Relaxed structures from a DFT study of the aqueous cleavage of the Si-Si bond of SiH2(SiH3)-SiH3 (a cluster model of silicon) by water (helped by HF); 3 further explicit waters

They can include metastable forms and fragments. Learned potentials proposed many of the starting structures.

The reactants' complex (1 F, 17 H, 4 O and 3 Si atoms, singlet), relaxed in B3LYP-D4 in a continuum of water:
25
pbc="F F F"
Si -0.377 1.261 -2.787
Si -1.578 0.523 -0.91
Si -1.734 2.248 0.675
O 1.982 -1.363 -1.292
F 0.571 -3.336 -0.004
O 0.452 -0.094 2.543
O -0.514 -2.489 1.965
O 2.059 0.699 0.506
H 0.96 1.764 -2.378
H -1.112 2.374 -3.445
H -0.191 0.171 -3.781
H -2.951 0.128 -1.332
H -0.92 -0.669 -0.318
H -2.541 3.362 0.109
H -2.391 1.785 1.926
H -0.387 2.776 1.01
H 2.864 -1.723 -1.468
H 2.038 -0.016 -0.18
H 1.492 -2.093 -0.857
H 1.042 0.222 1.808
H 1.014 -0.114 3.332
H -1.463 -2.371 1.803
H -0.158 -1.576 2.19
H 0.093 -2.966 0.834
H 1.75 1.498 0.053

The products' complex (1 F, 17 H, 4 O and 3 Si atoms, singlet), relaxed in B3LYP-D4 in a continuum of water:
25
pbc="F F F"
Si -1.907 -2.958 -0.488
Si 0.389 -2.512 -0.218
Si -1.55 0.67 1.622
O 0.734 -0.892 -0.317
F 0.707 3.079 -1.711
O 2.452 0.626 1.118
O -0.326 0.61 -2.223
O 1.94 3.112 0.348
H -2.443 -2.214 -1.659
H -2.1 -4.414 -0.729
H -2.693 -2.574 0.713
H 1.148 -3.272 -1.252
H 0.866 -2.953 1.116
H -2.15 0.291 0.321
H -0.49 1.684 1.411
H -2.609 1.249 2.488
H 1.226 3.092 -0.816
H -0.985 -0.527 2.286
H -1.286 0.654 -2.085
H 3.351 0.354 0.879
H 1.852 0.031 0.601
H -0.003 1.524 -2.062
H 0.328 -0.339 -1.047
H 2.142 2.175 0.65
H 1.404 3.507 1.054
